Relaxed crystal structures

Mg2NiIr (Fm-3m), relaxed in r2SCAN:
{"group": "Fm-3m", "cell": {"a": 6.104}, "sites": [["Mg", "8c", 0.25, 0.25, 0.25], ["Ni", "4a", 0, 0, 0], ["Ir", "4b", 0.5, 0.5, 0.5]]}

Mg2Ni3Sn (P-3m1), relaxed in r2SCAN:
{"group": "P-3m1", "cell": {"a": 4.306, "c": 5.264}, "sites": [["Sn", "1a", 0, 0, 0], ["Mg", "2d", "1/3", "2/3", 0.3406], ["Ni", "1b", 0, 0, 0.5], ["Ni", "2d", "1/3", "2/3", 0.8377]]}

Mg2Ni3Bi (P-3m1), relaxed in r2SCAN:
{"group": "P-3m1", "cell": {"a": 4.379, "c": 5.396}, "sites": [["Bi", "1a", 0, 0, 0], ["Mg", "2d", "1/3", "2/3", 0.3483], ["Ni", "1b", 0, 0, 0.5], ["Ni", "2d", "1/3", "2/3", 0.8305]]}

Mg2NiPt (I4/mmm), relaxed in r2SCAN:
{"group": "I4/mmm", "cell": {"a": 4.177, "c": 6.701}, "sites": [["Mg", "4d", 0, 0.5, 0.25], ["Ni", "2a", 0, 0, 0], ["Pt", "2b", 0, 0, 0.5]]}
